Relaxed structures: I4/m Hf5Te4(110) on P-3m1 SrZn2P2(0001)

4 cells of Hf5Te4(110) on 8 of SrZn2P2(0001), with [1-11] along [11-20]; the film is strained by +4.8% and −3.8% in the plane and +0.1% along its normal. The learned potential PET-MAD placed the film on the substrate, for up to three pairs of terminations. DFT then relaxed up to 6 Å on each side of the interface, with the rest of the substrate held and the rest of the film rigid, and the same atoms of each slab alone.

The interface (40 Hf, 64 P, 32 Sr, 32 Te and 64 Zn atoms), relaxed in r2SCAN+rVV10:
232
Lattice="-8.1361 0 0 4.0681 -14.0922 0 0 0 56" pbc="T T F"
Zn -2.036 -12.916 7.464
Zn 2.032 -12.916 7.464
Zn -4.07 -9.393 7.464
Zn -0.002 -9.393 7.464
Zn -6.104 -5.87 7.464
Zn -2.036 -5.87 7.464
Zn -4.07 -2.347 7.464
Zn -0.002 -2.347 7.464
P -4.071 -11.743 7.811
P -0.003 -11.743 7.811
P -2.037 -8.22 7.811
P 2.031 -8.22 7.811
P -4.071 -4.697 7.811
P -0.003 -4.697 7.811
P -6.105 -1.174 7.811
P -2.037 -1.174 7.811
Sr -2.036 -10.568 9.877
Sr 2.032 -10.568 9.877
Sr -4.07 -7.045 9.877
Sr -0.002 -7.045 9.877
Sr -6.104 -3.522 9.877
Sr -2.036 -3.522 9.877
Sr -4.07 0.001 9.877
Sr -0.002 0.001 9.877
P -2.035 -12.918 11.812
P 2.033 -12.918 11.812
P -4.069 -9.395 11.812
P -0.001 -9.395 11.812
P -6.103 -5.872 11.812
P -2.035 -5.872 11.812
P -4.069 -2.349 11.812
P -0.001 -2.349 11.812
Zn -4.068 -11.743 12.476
Zn 0 -11.743 12.476
Zn -2.034 -8.22 12.476
Zn 2.034 -8.22 12.476
Zn -4.068 -4.697 12.476
Zn 0 -4.697 12.476
Zn -6.102 -1.174 12.476
Zn -2.034 -1.174 12.476
Zn -2.034 -12.918 14.319
Zn 2.034 -12.918 14.319
Zn -4.068 -9.395 14.319
Zn 0 -9.395 14.319
Zn -6.102 -5.872 14.319
Zn -2.034 -5.872 14.319
Zn -4.068 -2.349 14.319
Zn 0 -2.349 14.319
P -4.068 -11.743 14.986
P 0 -11.743 14.986
P -2.034 -8.22 14.986
P 2.034 -8.22 14.986
P -4.068 -4.697 14.986
P 0 -4.697 14.986
P -6.102 -1.174 14.986
P -2.034 -1.174 14.986
Sr -2.034 -10.569 16.937
Sr 2.034 -10.569 16.937
Sr -4.068 -7.046 16.937
Sr 0 -7.046 16.937
Sr -6.102 -3.523 16.937
Sr -2.034 -3.523 16.937
Sr -4.068 0 16.937
Sr 0 0 16.937
P -2.034 -12.918 18.888
P 2.034 -12.918 18.888
P -4.068 -9.395 18.888
P 0 -9.395 18.888
P -6.102 -5.872 18.888
P -2.034 -5.872 18.888
P -4.068 -2.349 18.888
P 0 -2.349 18.888
Zn -4.068 -11.743 19.555
Zn 0 -11.743 19.555
Zn -2.034 -8.22 19.555
Zn 2.034 -8.22 19.555
Zn -4.068 -4.697 19.555
Zn 0 -4.697 19.555
Zn -6.102 -1.174 19.555
Zn -2.034 -1.174 19.555
Zn -2.034 -12.918 21.398
Zn 2.034 -12.918 21.398
Zn -4.068 -9.395 21.398
Zn 0 -9.395 21.398
Zn -6.102 -5.872 21.398
Zn -2.034 -5.872 21.398
Zn -4.068 -2.349 21.398
Zn 0 -2.349 21.398
P -4.068 -11.743 22.065
P 0 -11.743 22.065
P -2.034 -8.22 22.065
P 2.034 -8.22 22.065
P -4.068 -4.697 22.065
P 0 -4.697 22.065
P -6.102 -1.174 22.065
P -2.034 -1.174 22.065
Sr -2.034 -10.569 24.016
Sr 2.034 -10.569 24.016
Sr -4.068 -7.046 24.016
Sr 0 -7.046 24.016
Sr -6.102 -3.523 24.016
Sr -2.034 -3.523 24.016
Sr -4.068 0 24.016
Sr 0 0 24.016
P -2.034 -12.918 25.967
P 2.034 -12.918 25.967
P -4.068 -9.395 25.967
P 0 -9.395 25.967
P -6.102 -5.872 25.967
P -2.034 -5.872 25.967
P -4.068 -2.349 25.967
P 0 -2.349 25.967
Zn -4.068 -11.743 26.634
Zn 0 -11.743 26.634
Zn -2.034 -8.22 26.634
Zn 2.034 -8.22 26.634
Zn -4.068 -4.697 26.634
Zn 0 -4.697 26.634
Zn -6.102 -1.174 26.634
Zn -2.034 -1.174 26.634
Zn -2.034 -12.918 28.477
Zn 2.034 -12.918 28.477
Zn -4.068 -9.395 28.477
Zn 0 -9.395 28.477
Zn -6.102 -5.872 28.477
Zn -2.034 -5.872 28.477
Zn -4.068 -2.349 28.477
Zn 0 -2.349 28.477
P -4.077 -11.747 29.143
P -0.005 -11.743 29.148
P -2.051 -8.228 29.143
P -4.056 -4.706 29.145
P -0.003 -4.7 29.132
P -6.096 -1.169 29.136
P -2.026 -1.18 29.139
P 2.028 -8.223 29.153
Sr -6.083 -3.515 31.034
Sr -2.075 -10.586 31.093
Sr 2.015 -10.575 31.082
Sr -4.086 -7.051 31.099
Sr -0.062 -7.048 31.059
Sr -2.013 -3.518 31.106
Sr -8.121 -0.008 31.096
Sr -4.036 -0.006 31.071
P -6.177 -5.856 32.903
P -0.076 -9.375 32.982
P -1.999 -12.935 33.072
P 0.057 -2.388 33.082
P -3.97 -2.326 33.077
P 2.09 -12.924 33.152
P -4.129 -9.44 33.277
P -2.156 -5.91 33.38
Zn -0.015 -11.724 33.544
Zn 1.911 -8.198 33.512
Zn -4.192 -4.658 33.533
Zn -6.043 -1.195 33.532
Zn -0.016 -4.715 33.592
Zn -4.005 -11.808 33.735
Zn -2.067 -8.276 33.739
Zn -1.908 -1.154 33.686
Hf 2.531 -13.306 35.902
Te 1.037 -10.834 36.039
Hf -4.42 -9.619 35.957
Hf -2.482 -2.519 36.045
Te 2.031 -7.33 36.094
Hf -3.36 -6.122 36.08
Te -5.144 -3.863 36.067
Te -4.236 -0.25 36.058
Te -2.996 -11.965 36.712
Te -1.826 -8.46 36.711
Te -0.828 -4.834 36.687
Te 0.11 -1.361 36.746
Hf -0.381 -12.4 38.095
Hf 0.672 -8.925 38.109
Hf -6.447 -5.373 38.112
Hf -5.455 -1.858 38.098
Hf 2.684 -11.342 38.505
Hf -4.383 -7.786 38.509
Hf -3.381 -4.211 38.495
Hf -2.412 -0.719 38.504
Hf -2.462 -10.162 38.947
Hf -1.423 -6.608 38.913
Hf -3.491 -13.675 38.964
Hf -0.393 -3.123 38.973
Te 0.139 -10.638 40.311
Te 1.164 -7.121 40.299
Te -5.945 -3.589 40.318
Te -4.942 -0.063 40.292
Hf 1.737 -12.935 40.944
Hf -5.382 -9.412 40.944
Hf -4.365 -5.889 40.944
Hf -3.348 -2.366 40.944
Te -3.7 -11.743 41.045
Te -2.683 -8.22 41.045
Te -1.666 -4.697 41.045
Te -0.649 -1.174 41.045
Te 0.415 -12.602 43.507
Te 1.432 -9.079 43.507
Te -5.687 -5.556 43.507
Te -4.67 -2.033 43.507
Hf 3.109 -11.414 43.609
Hf -4.01 -7.891 43.609
Hf -2.993 -4.368 43.609
Hf -1.976 -0.845 43.609
Te -3.446 -13.721 44.294
Te -2.429 -10.198 44.294
Te -1.412 -6.675 44.294
Te -0.395 -3.152 44.294
Hf 0.181 -10.654 45.614
Hf 1.198 -7.13 45.614
Hf -5.921 -3.607 45.614
Hf -4.904 -0.085 45.614
Hf 2.16 -13.055 45.98
Hf -4.959 -9.532 45.98
Hf -3.942 -6.009 45.98
Hf -2.925 -2.486 45.98
Hf -2.983 -11.937 46.535
Hf -1.966 -8.414 46.535
Hf -0.949 -4.891 46.535
Hf 0.068 -1.367 46.535
Te -0.439 -12.37 47.888
Te 0.578 -8.847 47.888
Te -6.541 -5.324 47.888
Te -5.524 -1.801 47.888
Hf 2.188 -11.168 48.17
Hf -4.931 -7.645 48.17
Hf -3.914 -4.122 48.17
Hf -2.897 -0.599 48.17
Te 3.791 -13.49 48.609
Te -3.328 -9.967 48.609
Te -2.311 -6.444 48.609
Te -1.294 -2.921 48.609

The strained slab of I4/m Hf5Te4(110) alone (40 Hf and 32 Te atoms), relaxed in r2SCAN+rVV10:
72
Lattice="-8.1361 0 0 4.0681 -14.0922 0 0 0 25.92" pbc="T T F"
Te 1.015 -10.887 6.633
Te 2.032 -7.364 6.633
Te -5.087 -3.841 6.633
Te -4.07 -0.318 6.633
Hf 2.621 -13.199 7.048
Hf -4.498 -9.676 7.048
Hf -3.481 -6.153 7.048
Hf -2.464 -2.63 7.048
Te -2.893 -11.988 7.355
Te -1.876 -8.465 7.355
Te -0.859 -4.942 7.355
Te 0.159 -1.419 7.355
Hf -0.383 -12.446 8.71
Hf 0.634 -8.923 8.71
Hf -6.485 -5.4 8.71
Hf -5.468 -1.877 8.71
Hf 2.673 -11.313 9.254
Hf -4.446 -7.79 9.254
Hf -3.429 -4.267 9.254
Hf -2.412 -0.744 9.254
Hf -3.456 -13.704 9.617
Hf -2.438 -10.181 9.617
Hf -1.421 -6.658 9.617
Hf -0.404 -3.135 9.617
Te 0.138 -10.66 10.935
Te 1.155 -7.137 10.935
Te -5.964 -3.614 10.935
Te -4.947 -0.091 10.935
Hf 1.716 -12.957 11.633
Hf -5.403 -9.434 11.633
Hf -4.386 -5.911 11.633
Hf -3.369 -2.388 11.633
Te -3.721 -11.765 11.734
Te -2.704 -8.242 11.734
Te -1.687 -4.719 11.734
Te -0.67 -1.196 11.734
Te 0.394 -12.625 14.197
Te 1.411 -9.101 14.197
Te -5.708 -5.579 14.197
Te -4.691 -2.055 14.197
Hf 3.088 -11.436 14.298
Hf -4.031 -7.913 14.298
Hf -3.014 -4.39 14.298
Hf -1.997 -0.867 14.298
Te -3.466 -13.743 14.984
Te -2.45 -10.22 14.984
Te -1.433 -6.697 14.984
Te -0.415 -3.174 14.984
Hf 0.16 -10.676 16.303
Hf 1.177 -7.153 16.303
Hf -5.942 -3.63 16.303
Hf -4.925 -0.107 16.303
Hf 2.139 -13.077 16.669
Hf -4.98 -9.554 16.669
Hf -3.963 -6.031 16.669
Hf -2.946 -2.508 16.669
Hf -3.004 -11.959 17.225
Hf -1.987 -8.436 17.225
Hf -0.97 -4.913 17.225
Hf 0.047 -1.39 17.225
Te -0.46 -12.393 18.578
Te 0.557 -8.87 18.578
Te -6.562 -5.346 18.578
Te -5.545 -1.823 18.578
Hf 2.168 -11.19 18.86
Hf -4.952 -7.667 18.86
Hf -3.935 -4.144 18.86
Hf -2.917 -0.621 18.86
Te 3.77 -13.512 19.299
Te -3.349 -9.989 19.299
Te -2.332 -6.466 19.299
Te -1.315 -2.943 19.299
